Relaxed point defects in TeZnSe3Mg3 (P3m1)

Each is one defect in a periodic cell, named by the atoms that it adds and removes. Nearby atoms may have rearranged, and its site needn't be the most stable one. Unless it was free, the lattice is the bulk crystal's, which may come from another functional.

One Se vacancy (Mg21Se20Te7Zn7, charge +2), relaxed in r2SCAN+rVV10:
55
Lattice="-8.4748 -7.3394 0 -10.5935 3.6697 0 0 0 -13.7229" pbc="T T T"
Te -14.817 -3.661 -13.685
Te -10.6 -3.661 -13.684
Te -6.332 -3.655 -13.691
Te -12.705 -0.012 -13.684
Te -8.472 -0.023 -13.693
Te -4.256 0.013 -13.692
Te -8.472 -7.336 -13.606
Zn -12.705 -4.882 -12.759
Zn -8.459 -4.785 -12.753
Zn -2.201 -1.257 -12.759
Zn -14.821 -1.217 -12.759
Zn -10.588 -1.215 -12.753
Zn -6.351 -1.214 -12.75
Zn -8.389 2.398 -12.759
Mg -8.477 -7.335 -10.621
Se -12.711 -4.882 -10.311
Se -8.472 -4.853 -10.275
Se -14.827 -1.225 -10.31
Se -10.602 -1.219 -10.305
Se -6.358 -1.219 -10.297
Se -2.153 -1.232 -10.28
Se -8.449 2.431 -10.279
Mg -14.817 -3.66 -9.571
Mg -10.61 -3.658 -9.571
Mg -6.33 -3.665 -9.575
Mg -12.715 -0.013 -9.571
Mg -8.486 -0.021 -9.574
Mg -4.255 0.024 -9.575
Se -14.781 -3.681 -6.976
Se -6.282 -3.681 -6.979
Se -10.605 -3.622 -6.976
Se -8.508 -0.062 -6.979
Se -12.745 -0.026 -6.976
Se -4.267 0.064 -6.979
Mg -6.352 -1.227 -6.209
Mg -12.656 -4.856 -6.1
Mg -14.822 -1.287 -6.098
Mg -10.65 -1.19 -6.102
Mg -8.454 -4.295 -5.932
Mg -2.64 -1.498 -5.929
Mg -7.963 2.129 -5.931
Se -12.73 -4.891 -3.556
Se -14.825 -1.208 -3.555
Se -10.586 -1.234 -3.558
Se -6.358 -1.221 -3.631
Se -8.472 -4.897 -3.511
Se -2.116 -1.214 -3.508
Se -8.485 2.448 -3.513
Mg -10.628 -3.668 -2.734
Mg -14.818 -3.642 -2.732
Mg -6.328 -3.642 -2.74
Mg -12.696 -0.029 -2.732
Mg -8.468 -0.038 -2.74
Mg -4.277 0.012 -2.74
Mg -0.001 0.001 -2.721

One Se vacancy (Mg21Se20Te7Zn7, charge -2), relaxed in r2SCAN+rVV10:
55
Lattice="-8.4748 -7.3394 0 -10.5935 3.6697 0 0 0 -13.7229" pbc="T T T"
Te -6.47 -3.655 -13.694
Te -14.862 -3.63 -13.682
Te -8.507 0.048 -13.672
Te -4.266 0.03 -13.665
Te -12.747 0.098 -13.666
Te -8.495 -7.059 -13.538
Zn -12.698 -4.825 -12.775
Zn -10.647 -1.21 -12.765
Zn -14.897 -1.138 -12.769
Zn -6.378 -1.228 -12.713
Zn -2.054 -1.104 -12.698
Zn -8.565 2.532 -12.743
Zn -8.657 -4.342 -12.087
Se -12.591 -4.944 -10.318
Se -6.379 -1.462 -10.266
Se -10.621 -1.292 -10.31
Se -14.897 -1.203 -10.311
Se -8.43 2.404 -10.288
Se -1.971 -1.124 -10.235
Mg -10.156 -3.909 -9.859
Mg -6.817 -4.196 -9.601
Mg -14.761 -3.683 -9.599
Mg -8.451 -0.073 -9.609
Mg -4.247 -0.112 -9.593
Mg -12.723 0.041 -9.583
Mg -8.25 -6.962 -9.393
Se -10.511 -3.722 -7.137
Se -14.808 -3.715 -6.979
Se -6.329 -3.685 -6.968
Se -4.213 -0.052 -6.978
Se -12.717 -0.048 -6.975
Se -8.436 -0.029 -6.989
Se -10.58 3.517 -6.813
Mg -8.427 -4.982 -6.281
Mg -12.637 -4.914 -6.281
Mg -10.563 -1.28 -6.274
Mg -14.841 -1.26 -6.183
Mg -6.339 -1.263 -6.17
Mg -2.126 -1.295 -6.095
Mg -8.433 2.387 -6.096
Se -12.729 -4.916 -3.678
Se -8.496 -4.89 -3.654
Se -10.601 -1.188 -3.673
Se -14.837 -1.222 -3.582
Se -6.373 -1.217 -3.574
Se -2.124 -1.215 -3.503
Se -8.481 2.467 -3.503
Mg -10.625 -3.647 -2.889
Mg -14.798 -3.671 -2.76
Mg -6.397 -3.681 -2.771
Mg -8.494 0 -2.753
Mg -12.714 -0.013 -2.749
Mg -4.258 0.004 -2.748
Mg -8.487 -7.278 -2.642
Te -10.684 -3.581 -0.144

One Se vacancy (Mg21Se20Te7Zn7, charge -1, atomic moments summing to 0.3 μB), relaxed in r2SCAN+rVV10:
55
Lattice="-8.4748 -7.3394 0 -10.5935 3.6697 0 0 0 -13.7229" pbc="T T T"
Te -14.835 -3.632 -13.714
Te -10.587 -3.637 -13.703
Te -4.264 0.02 -13.699
Te -12.744 0.07 -13.708
Te -8.507 0.051 -13.707
Te -6.496 -3.694 -13.585
Te -8.486 -7.1 -13.504
Zn -12.705 -4.848 -12.772
Zn -14.869 -1.159 -12.763
Zn -10.637 -1.186 -12.77
Zn -6.382 -1.208 -12.751
Zn -8.511 2.515 -12.759
Zn -2.086 -1.14 -12.741
Zn -8.596 -4.611 -11.986
Se -12.635 -4.947 -10.311
Se -6.385 -1.392 -10.289
Se -14.86 -1.202 -10.306
Se -10.618 -1.226 -10.311
Se -2.006 -1.129 -10.271
Se -8.397 2.411 -10.304
Mg -10.316 -3.788 -9.866
Mg -6.695 -4.027 -9.702
Mg -8.28 -7.084 -9.564
Mg -14.758 -3.668 -9.555
Mg -4.252 -0.091 -9.553
Mg -8.458 -0.041 -9.561
Mg -12.724 0.056 -9.54
Se -10.504 -3.737 -7.166
Se -6.391 -3.714 -7.053
Se -14.798 -3.703 -6.957
Se -4.226 -0.054 -6.955
Se -8.463 -0.018 -6.961
Se -10.575 3.622 -6.951
Se -12.713 -0.035 -6.95
Mg -12.632 -4.912 -6.248
Mg -8.455 -4.944 -6.162
Mg -10.575 -1.306 -6.245
Mg -6.36 -1.287 -6.185
Mg -14.87 -1.236 -6.197
Mg -2.087 -1.253 -6.135
Mg -8.462 2.428 -6.136
Se -12.703 -4.898 -3.644
Se -8.494 -4.891 -3.578
Se -14.87 -1.204 -3.592
Se -10.607 -1.237 -3.642
Se -6.367 -1.249 -3.584
Se -2.091 -1.204 -3.539
Se -8.5 2.465 -3.54
Mg -14.815 -3.668 -2.806
Mg -10.612 -3.666 -2.763
Mg -12.721 -0.007 -2.804
Mg -8.492 -0.009 -2.797
Mg -4.248 -0.004 -2.792
Mg -6.398 -3.683 -2.692
Mg -8.476 -7.294 -2.628

One Te vacancy (Mg21Se21Te6Zn7, charge +2), loosely relaxed in r2SCAN+rVV10:
55
Lattice="-8.4748 -7.3394 0 -10.5935 3.6697 0 0 0 -13.7229" pbc="T T T"
Te -10.635 -3.68 -13.711
Te -14.843 -3.643 -13.718
Te -12.688 0.008 -13.718
Zn -6.338 -1.245 -12.824
Zn -12.736 -4.876 -12.703
Zn -14.799 -1.228 -12.695
Zn -10.609 -1.22 -12.702
Zn -8.475 -4.351 -12.556
Zn -8.025 2.175 -12.556
Zn -2.581 -1.466 -12.547
Se -6.357 -1.226 -10.368
Se -12.733 -4.892 -10.286
Se -14.827 -1.212 -10.281
Se -10.594 -1.228 -10.286
Se -8.479 -4.891 -10.237
Se -2.125 -1.216 -10.227
Se -8.481 2.443 -10.237
Mg -10.634 -3.662 -9.481
Mg -14.815 -3.645 -9.473
Mg -6.33 -3.64 -9.493
Mg -12.705 -0.03 -9.47
Mg -8.464 -0.048 -9.495
Mg -4.289 0.012 -9.49
Mg -8.477 -7.337 -9.44
Se -14.815 -3.653 -6.929
Se -10.615 -3.658 -6.936
Se -6.321 -3.651 -6.943
Se -12.708 -0.022 -6.926
Se -8.476 -0.041 -6.946
Se -4.274 0.024 -6.942
Se -8.475 -7.336 -6.792
Mg -8.467 -4.775 -6.173
Mg -2.223 -1.266 -6.178
Mg -8.383 2.381 -6.175
Mg -12.713 -4.883 -6.129
Mg -14.826 -1.222 -6.126
Mg -10.596 -1.224 -6.124
Mg -6.357 -1.222 -6.12
Mg -8.477 -7.337 -3.848
Se -12.719 -4.887 -3.56
Se -8.477 -4.846 -3.589
Se -14.826 -1.22 -3.557
Se -10.598 -1.225 -3.554
Se -6.36 -1.222 -3.551
Se -2.16 -1.238 -3.596
Se -8.442 2.423 -3.592
Mg -14.833 -3.661 -2.834
Mg -10.607 -3.672 -2.827
Mg -6.346 -3.671 -2.836
Mg -12.707 -0.001 -2.834
Mg -8.483 -0.01 -2.831
Mg -4.246 0.011 -2.84
Te -6.316 -3.728 -0.01
Te -8.504 -0.026 -0.003
Te -4.227 0.047 -0.014

One Te vacancy (Mg21Se21Te6Zn7, charge -2), loosely relaxed in r2SCAN+rVV10:
55
Lattice="-8.4748 -7.3394 0 -10.5935 3.6697 0 0 0 -13.7229" pbc="T T T"
Te -10.683 -3.774 -13.693
Te -6.467 -3.754 -13.692
Te -8.394 -0.006 -13.653
Te -15.183 -3.74 -13.611
Te -3.93 -0.103 -13.618
Te -12.668 0.036 -13.641
Zn -12.907 -4.962 -12.88
Zn -10.536 -1.311 -12.825
Zn -6.183 -1.268 -12.825
Zn -14.862 -1.243 -12.83
Zn -11.667 2.498 -12.705
Zn -9.218 2.453 -12.686
Se -8.474 -4.997 -10.44
Se -12.749 -4.908 -10.342
Se -10.568 -1.26 -10.306
Se -6.327 -1.255 -10.308
Se -14.81 -1.228 -10.312
Se -2.063 -1.232 -10.257
Se -8.476 2.419 -10.201
Mg -10.54 -3.764 -9.638
Mg -6.424 -3.746 -9.616
Mg -4.199 -0.023 -9.553
Mg -8.457 -7.325 -9.452
Mg -14.84 -3.678 -9.52
Mg -12.685 0.002 -9.534
Mg -8.448 -0.025 -9.518
Se -10.634 -3.644 -7.003
Se -6.344 -3.631 -6.986
Se -8.471 -7.298 -6.865
Se -14.849 -3.643 -6.907
Se -12.711 0.036 -6.922
Se -8.467 0.029 -6.904
Se -4.222 0.023 -6.935
Mg -8.489 -4.82 -6.195
Mg -12.726 -4.867 -6.125
Mg -14.838 -1.186 -6.131
Mg -10.596 -1.211 -6.15
Mg -6.34 -1.197 -6.132
Mg -2.101 -1.18 -6.074
Mg -8.496 2.486 -6.048
Se -8.505 -4.707 -3.656
Se -14.835 -1.158 -3.552
Se -10.611 -1.145 -3.576
Se -6.338 -1.125 -3.554
Se -12.773 -4.831 -3.544
Se -2.077 -1.126 -3.497
Se -8.575 2.546 -3.466
Mg -14.898 -3.609 -2.669
Mg -10.649 -3.585 -2.736
Mg -6.363 -3.579 -2.735
Mg -12.713 0.077 -2.7
Mg -8.487 0.065 -2.712
Mg -4.214 0.061 -2.655
Mg -8.528 -7.07 -2.49
Zn -8.603 -5.759 -0.182

One Te vacancy (Mg21Se21Te6Zn7, charge +1, atomic moments summing to 0.4 μB), relaxed in r2SCAN+rVV10:
55
Lattice="-8.4748 -7.3394 0 -10.5935 3.6697 0 0 0 -13.7229" pbc="T T T"
Te -15.015 -3.691 -13.653
Te -10.685 -3.732 -13.704
Te -6.343 -3.713 -13.707
Te -12.658 0.03 -13.693
Te -8.44 0.019 -13.688
Te -4.07 -0.045 -13.665
Zn -12.856 -4.932 -12.76
Zn -10.551 -1.248 -12.781
Zn -6.271 -1.218 -12.788
Zn -14.781 -1.234 -12.75
Zn -1.924 -1.241 -12.651
Zn -8.755 2.455 -12.696
Zn -8.507 -4.518 -12.604
Se -12.746 -4.896 -10.315
Se -14.817 -1.212 -10.308
Se -10.582 -1.241 -10.328
Se -6.35 -1.228 -10.333
Se -8.479 -4.904 -10.234
Se -2.086 -1.206 -10.213
Se -8.523 2.457 -10.235
Mg -14.843 -3.66 -9.527
Mg -10.641 -3.668 -9.514
Mg -6.325 -3.652 -9.507
Mg -12.687 -0.022 -9.519
Mg -8.471 -0.022 -9.532
Mg -4.259 0.005 -9.524
Mg -10.591 3.665 -9.38
Se -14.813 -3.659 -6.958
Se -12.705 -0.027 -6.952
Se -8.472 -0.048 -6.962
Se -4.266 0.022 -6.955
Se -10.62 -3.667 -6.948
Se -6.32 -3.657 -6.94
Se -8.473 -7.331 -6.725
Mg -2.227 -1.278 -6.168
Mg -8.37 2.373 -6.17
Mg -12.722 -4.888 -6.12
Mg -8.47 -4.765 -6.146
Mg -14.818 -1.234 -6.129
Mg -10.594 -1.228 -6.138
Mg -6.349 -1.219 -6.117
Mg -10.591 3.657 -3.832
Se -8.475 -4.846 -3.565
Se -2.172 -1.251 -3.591
Se -14.818 -1.226 -3.556
Se -10.589 -1.237 -3.568
Se -8.427 2.404 -3.591
Se -12.739 -4.888 -3.547
Se -6.348 -1.218 -3.544
Mg -10.619 -3.681 -2.796
Mg -6.334 -3.668 -2.802
Mg -12.692 -0.013 -2.787
Mg -8.484 -0.027 -2.767
Mg -4.24 0.015 -2.753
Mg -14.846 -3.655 -2.743

One Te vacancy (Mg21Se21Te6Zn7, charge -1, atomic moments summing to 0.5 μB), relaxed in r2SCAN+rVV10:
55
Lattice="-8.4748 -7.3394 0 -10.5935 3.6697 0 0 0 -13.7229" pbc="T T T"
Te -10.691 -3.797 -13.702
Te -6.442 -3.773 -13.701
Te -8.402 0.024 -13.669
Te -12.616 0.064 -13.662
Te -15.124 -3.712 -13.631
Te -3.949 -0.122 -13.634
Zn -8.571 -5.564 -13.237
Zn -12.903 -4.986 -12.83
Zn -10.518 -1.321 -12.828
Zn -6.228 -1.279 -12.804
Zn -14.805 -1.209 -12.821
Zn -1.233 -1.039 -12.825
Zn -9.155 2.522 -12.781
Se -8.489 -5.027 -10.558
Se -2.028 -1.216 -10.364
Se -12.766 -4.923 -10.329
Se -10.56 -1.279 -10.325
Se -6.339 -1.26 -10.316
Se -14.805 -1.217 -10.322
Se -8.525 2.443 -10.305
Mg -10.556 -3.771 -9.644
Mg -6.428 -3.753 -9.632
Mg -12.664 0.015 -9.561
Mg -4.183 -0.049 -9.576
Mg -14.873 -3.678 -9.542
Mg -8.463 -0.001 -9.542
Mg -8.469 -7.331 -9.441
Se -10.599 -3.668 -7.013
Se -6.39 -3.66 -7.001
Se -4.204 -0.002 -6.96
Se -8.478 -7.294 -6.877
Se -14.867 -3.657 -6.932
Se -12.708 0.051 -6.948
Se -8.469 0.053 -6.93
Mg -12.725 -4.88 -6.163
Mg -14.84 -1.187 -6.167
Mg -10.593 -1.213 -6.177
Mg -6.347 -1.204 -6.167
Mg -8.494 -4.852 -6.094
Mg -2.094 -1.183 -6.04
Mg -8.509 2.493 -6.024
Se -12.777 -4.848 -3.573
Se -14.823 -1.158 -3.577
Se -10.595 -1.174 -3.593
Se -6.346 -1.149 -3.575
Se -8.502 -4.806 -3.522
Se -2.046 -1.115 -3.444
Se -8.601 2.558 -3.42
Mg -10.66 -3.61 -2.755
Mg -6.348 -3.596 -2.752
Mg -14.884 -3.607 -2.706
Mg -12.696 0.061 -2.731
Mg -8.485 0.053 -2.736
Mg -4.228 0.051 -2.688
Mg -8.519 -7.127 -2.332

One Te vacancy (Mg21Se21Te6Zn7, charge -3, atomic moments summing to 0.4 μB), loosely relaxed in r2SCAN+rVV10:
55
Lattice="-8.4748 -7.3394 0 -10.5935 3.6697 0 0 0 -13.7229" pbc="T T T"
Zn -8.823 -5.877 -13.701
Te -6.542 -3.846 -13.651
Te -10.703 -3.704 -13.696
Te -8.38 -0.072 -13.67
Te -15.146 -3.742 -13.624
Te -3.976 -0.104 -13.614
Te -12.682 0.175 -13.622
Zn -12.887 -4.943 -12.892
Zn -14.831 -1.212 -12.889
Zn -10.606 -1.242 -12.867
Zn -9.272 2.455 -12.93
Zn -6.207 -1.354 -12.84
Zn -1.105 -0.782 -12.708
Se -12.751 -4.891 -10.341
Se -8.474 -4.916 -10.311
Se -14.811 -1.217 -10.334
Se -10.589 -1.231 -10.324
Se -6.332 -1.23 -10.311
Se -8.492 2.441 -10.286
Se -2.08 -1.206 -10.233
Mg -14.869 -3.673 -9.557
Mg -10.564 -3.714 -9.607
Mg -6.391 -3.707 -9.583
Mg -8.464 0.013 -9.567
Mg -4.206 -0.002 -9.552
Mg -8.452 -7.305 -9.499
Mg -12.699 0.023 -9.547
Se -10.63 -3.639 -6.979
Se -6.315 -3.633 -6.962
Se -8.459 -7.313 -6.904
Se -14.838 -3.641 -6.931
Se -12.708 0.028 -6.924
Se -8.457 0.007 -6.936
Se -4.224 0.027 -6.928
Mg -8.473 -4.838 -6.207
Mg -12.724 -4.866 -6.114
Mg -14.82 -1.197 -6.098
Mg -10.59 -1.205 -6.132
Mg -6.334 -1.204 -6.106
Mg -2.092 -1.184 -6.086
Mg -8.481 2.466 -6.096
Se -8.481 -4.799 -3.657
Se -10.593 -1.181 -3.562
Se -12.746 -4.865 -3.542
Se -14.817 -1.184 -3.524
Se -6.314 -1.18 -3.533
Se -2.04 -1.152 -3.513
Se -8.522 2.492 -3.529
Mg -14.875 -3.65 -2.67
Mg -10.596 -3.643 -2.727
Mg -6.383 -3.646 -2.687
Mg -8.461 0.036 -2.709
Mg -4.176 0.022 -2.653
Mg -12.692 0.068 -2.669
Mg -8.44 -7.172 -2.349

One Mg vacancy (Mg20Se21Te7Zn7, charge -2), loosely relaxed in r2SCAN+rVV10:
55
Lattice="-8.4748 -7.3394 0 -10.5935 3.6697 0 0 0 -13.7229" pbc="T T T"
Te -14.842 -3.678 -13.704
Te -10.575 -3.679 -13.703
Te -6.371 -3.673 -13.705
Te -12.711 0.017 -13.704
Te -8.467 0.016 -13.708
Te -4.228 -0.013 -13.706
Zn -8.467 -4.997 -12.792
Zn -12.71 -4.887 -12.809
Zn -14.825 -1.212 -12.808
Zn -10.585 -1.219 -12.813
Zn -6.353 -1.218 -12.789
Zn -2.02 -1.157 -12.805
Zn -8.563 2.507 -12.797
Se -12.712 -4.888 -10.319
Se -8.476 -4.887 -10.309
Se -14.831 -1.223 -10.319
Se -10.597 -1.22 -10.322
Se -6.357 -1.221 -10.305
Se -2.123 -1.222 -10.319
Se -8.473 2.446 -10.313
Mg -14.837 -3.673 -9.516
Mg -10.591 -3.67 -9.517
Mg -6.359 -3.674 -9.517
Mg -12.714 0.007 -9.519
Mg -8.479 0.004 -9.517
Mg -4.232 0.001 -9.518
Mg -0.002 -0.001 -9.527
Se -10.594 3.668 -6.973
Se -14.835 -3.673 -6.944
Se -10.589 -3.672 -6.944
Se -6.359 -3.672 -6.944
Se -12.713 0.005 -6.945
Se -8.474 0.003 -6.944
Se -4.234 -0.003 -6.945
Mg -12.712 -4.893 -6.11
Mg -14.83 -1.222 -6.109
Mg -10.593 -1.222 -6.109
Mg -6.355 -1.223 -6.106
Mg -8.474 -4.916 -6.03
Mg -2.098 -1.21 -6.028
Mg -8.495 2.458 -6.028
Se -12.705 -4.886 -3.551
Se -14.836 -1.237 -3.55
Se -10.61 -1.214 -3.55
Se -8.482 -4.952 -3.536
Se -6.36 -1.225 -3.546
Se -2.071 -1.192 -3.533
Se -8.531 2.476 -3.533
Mg -14.897 -3.731 -2.83
Mg -10.517 -3.694 -2.83
Mg -6.434 -3.713 -2.833
Mg -4.172 -0.045 -2.833
Mg -12.738 0.083 -2.83
Mg -8.475 0.081 -2.834
Te -19.064 -3.668 -0.141

One Zn vacancy (Mg21Se21Te7Zn6, charge -2), loosely relaxed in r2SCAN+rVV10:
55
Lattice="-8.4748 -7.3394 0 -10.5935 3.6697 0 0 0 -13.7229" pbc="T T T"
Te -8.467 -7.191 -13.651
Te -14.839 -3.675 -13.68
Te -12.709 0.002 -13.684
Te -8.475 -0.011 -13.68
Te -4.235 0.008 -13.683
Te -10.447 -3.757 -13.647
Te -6.49 -3.752 -13.649
Zn -12.634 -4.813 -12.831
Zn -10.604 -1.327 -12.825
Zn -6.327 -1.319 -12.831
Zn -14.904 -1.155 -12.831
Zn -2.026 -1.177 -12.828
Zn -8.566 2.474 -12.82
Se -12.716 -4.876 -10.321
Se -8.479 -4.893 -10.27
Se -14.835 -1.212 -10.319
Se -10.605 -1.232 -10.317
Se -6.341 -1.231 -10.319
Se -2.11 -1.226 -10.317
Se -8.488 2.436 -10.312
Mg -8.476 -7.276 -9.554
Mg -14.844 -3.666 -9.575
Mg -6.415 -3.705 -9.554
Mg -12.715 -0.001 -9.555
Mg -8.473 -0.017 -9.577
Mg -4.229 0.007 -9.576
Mg -10.54 -3.706 -9.55
Se -14.838 -3.674 -6.965
Se -12.711 -0.001 -6.951
Se -8.467 -0.008 -6.966
Se -4.233 0.005 -6.965
Se -10.611 -3.66 -6.942
Se -6.336 -3.662 -6.945
Se -10.593 3.646 -6.945
Mg -8.473 -4.894 -6.181
Mg -12.714 -4.886 -6.143
Mg -14.832 -1.225 -6.141
Mg -10.589 -1.224 -6.141
Mg -6.347 -1.226 -6.143
Mg -2.117 -1.221 -6.138
Mg -8.479 2.439 -6.141
Se -12.712 -4.893 -3.57
Se -8.476 -4.894 -3.6
Se -14.834 -1.226 -3.57
Se -10.594 -1.226 -3.569
Se -6.357 -1.227 -3.57
Se -2.119 -1.223 -3.566
Se -8.477 2.444 -3.567
Mg -8.475 -7.334 -2.665
Mg -14.83 -3.675 -2.74
Mg -10.587 -3.677 -2.664
Mg -6.364 -3.679 -2.663
Mg -12.714 -0.004 -2.746
Mg -8.476 -0.004 -2.738
Mg -4.242 -0.004 -2.74

One Zn vacancy (Mg21Se21Te7Zn6, charge -1, atomic moments summing to 0.6 μB), relaxed in r2SCAN+rVV10:
55
Lattice="-8.4748 -7.3394 0 -10.5935 3.6697 0 0 0 -13.7229" pbc="T T T"
Te -8.437 -7.161 -13.668
Te -14.79 -3.691 -13.682
Te -10.414 -3.741 -13.669
Te -6.496 -3.722 -13.692
Te -12.773 0.011 -13.685
Te -8.504 0.003 -13.687
Te -4.234 -0.028 -13.682
Zn -12.611 -4.876 -12.764
Zn -10.642 -1.315 -12.815
Zn -6.394 -1.284 -12.764
Zn -14.933 -1.228 -12.761
Zn -2.008 -1.178 -12.801
Zn -8.555 2.472 -12.807
Se -12.701 -4.881 -10.301
Se -8.472 -4.881 -10.321
Se -14.846 -1.21 -10.299
Se -10.613 -1.233 -10.332
Se -6.349 -1.227 -10.299
Se -2.096 -1.221 -10.323
Se -8.482 2.444 -10.325
Mg -14.84 -3.672 -9.553
Mg -8.488 -0.006 -9.563
Mg -4.22 -0.001 -9.552
Mg -8.465 -7.256 -9.549
Mg -10.521 -3.701 -9.532
Mg -6.43 -3.703 -9.522
Mg -12.712 0.004 -9.539
Se -14.832 -3.676 -6.957
Se -8.471 -0.007 -6.964
Se -4.232 0.002 -6.956
Se -10.59 3.65 -6.953
Se -10.605 -3.66 -6.94
Se -6.341 -3.663 -6.932
Se -12.713 -0.001 -6.946
Mg -8.476 -4.899 -6.189
Mg -12.708 -4.889 -6.142
Mg -14.831 -1.228 -6.143
Mg -10.59 -1.222 -6.142
Mg -6.351 -1.222 -6.144
Mg -2.112 -1.22 -6.142
Mg -8.478 2.441 -6.147
Se -12.704 -4.892 -3.563
Se -8.485 -4.911 -3.608
Se -14.837 -1.226 -3.564
Se -10.596 -1.22 -3.564
Se -6.357 -1.221 -3.564
Se -2.111 -1.222 -3.564
Se -8.467 2.445 -3.569
Mg -14.824 -3.676 -2.764
Mg -6.385 -3.684 -2.766
Mg -12.718 0 -2.773
Mg -8.477 0.003 -2.763
Mg -4.232 -0.004 -2.768
Mg -10.576 -3.673 -2.721
Mg -10.582 3.662 -2.695

One interstitial Se atom (Mg21Se22Te7Zn7, charge -2), relaxed in r2SCAN+rVV10:
57
Lattice="-8.4748 -7.3394 0 -10.5935 3.6697 0 0 0 -13.7229" pbc="T T T"
Te -10.603 -3.687 -13.717
Te -12.7 -0.008 -13.721
Te -4.233 -0.022 -13.582
Zn -8.459 -4.921 -12.825
Zn -14.833 -1.253 -12.831
Zn -10.587 -1.235 -12.769
Zn -8.471 2.445 -12.831
Zn -12.753 -4.861 -12.72
Zn -6.371 -1.297 -12.719
Zn -2.043 -1.216 -12.73
Se -8.524 -4.894 -10.408
Se -14.787 -1.22 -10.414
Se -8.468 2.384 -10.416
Se -12.816 -4.865 -10.278
Se -6.348 -1.355 -10.28
Se -10.593 -1.241 -10.325
Se -2.021 -1.177 -10.283
Mg -10.623 -3.714 -9.574
Mg -12.72 0.017 -9.576
Mg -8.438 -0.025 -9.581
Mg -4.236 -0.026 -9.576
Mg -6.359 -3.845 -9.281
Mg -18.941 -3.617 -9.261
Mg -14.953 -3.624 -9.258
Se -16.939 -2.482 -7.885
Se -10.342 -3.672 -7.012
Se -12.833 -0.222 -7.009
Se -4.25 -0.022 -7.004
Se -8.615 0.212 -7.016
Se -14.393 -3.98 -6.693
Se -6.326 -3.175 -6.731
Se -0.475 -0.203 -6.686
Mg -8.199 -4.995 -6.328
Mg -15.047 -1.426 -6.334
Mg -8.526 2.725 -6.314
Mg -10.598 -1.234 -6.239
Mg -12.259 -5.054 -6.064
Mg -2.458 -1.538 -6.056
Mg -6.473 -0.795 -6.069
Se -8.427 -4.906 -3.672
Se -14.857 -1.267 -3.682
Se -8.487 2.464 -3.67
Se -10.597 -1.242 -3.633
Se -12.565 -4.963 -3.489
Se -2.23 -1.338 -3.481
Se -6.384 -1.105 -3.495
Mg -14.78 -3.726 -2.965
Mg -0.055 -0.031 -2.961
Mg -6.34 -3.636 -2.924
Mg -10.486 -3.674 -2.79
Mg -12.752 -0.118 -2.793
Mg -8.539 0.056 -2.796
Mg -4.241 -0.022 -2.634
Te -14.83 -3.698 -0.105
Te -6.353 -3.692 -0.084
Te -10.589 3.648 -0.11
Te -8.466 -0.035 -0.004

One interstitial Se atom (Mg21Se22Te7Zn7, charge -1, atomic moments summing to 0.6 μB), loosely relaxed in r2SCAN+rVV10:
57
Lattice="-8.4748 -7.3394 0 -10.5935 3.6697 0 0 0 -13.7229" pbc="T T T"
Te -8.472 0.014 -13.698
Te -4.23 -0.007 -13.634
Zn -8.474 -4.886 -12.834
Zn -6.364 -1.252 -12.754
Zn -14.822 -1.225 -12.835
Zn -10.585 -1.228 -12.766
Zn -2.069 -1.21 -12.753
Zn -8.481 2.492 -12.765
Zn -12.737 -4.866 -12.739
Se -8.526 -4.849 -10.411
Se -14.781 -1.178 -10.411
Se -12.792 -4.851 -10.295
Se -6.358 -1.261 -10.308
Se -10.586 -1.209 -10.322
Se -2.048 -1.163 -10.307
Se -8.476 2.48 -10.319
Mg -10.626 -3.674 -9.573
Mg -12.704 0.043 -9.572
Mg -8.458 0.025 -9.565
Mg -4.23 0.002 -9.577
Mg -6.355 -3.733 -9.453
Mg -8.422 -7.234 -9.329
Mg -14.893 -3.569 -9.324
Se -16.95 -2.282 -7.808
Se -10.401 -3.728 -7.002
Se -12.792 -0.272 -7.01
Se -4.216 -0.114 -6.998
Se -8.603 0.133 -6.996
Se -14.486 -4.047 -6.78
Se -6.291 -3.292 -6.809
Se -0.399 -0.267 -6.774
Mg -8.31 -5.044 -6.258
Mg -14.933 -1.492 -6.26
Mg -8.527 2.635 -6.254
Mg -10.584 -1.293 -6.198
Mg -12.343 -5.107 -6.082
Mg -2.38 -1.592 -6.058
Mg -6.46 -0.838 -6.085
Se -8.437 -4.938 -3.65
Se -14.848 -1.288 -3.655
Se -10.587 -1.255 -3.611
Se -8.481 2.447 -3.641
Se -12.612 -4.969 -3.52
Se -2.195 -1.332 -3.503
Se -6.39 -1.171 -3.535
Mg -14.796 -3.735 -2.884
Mg -6.344 -3.679 -2.887
Mg -10.628 3.619 -2.885
Mg -10.519 -3.697 -2.806
Mg -12.736 -0.11 -2.791
Mg -8.522 0.033 -2.78
Mg -4.245 -0.044 -2.69
Te -8.473 -7.335 -0.064
Te -14.836 -3.682 -0.053
Te -6.354 -3.671 -0.068
Te -10.611 -3.669 -0.01
Te -12.693 0.004 -0.001
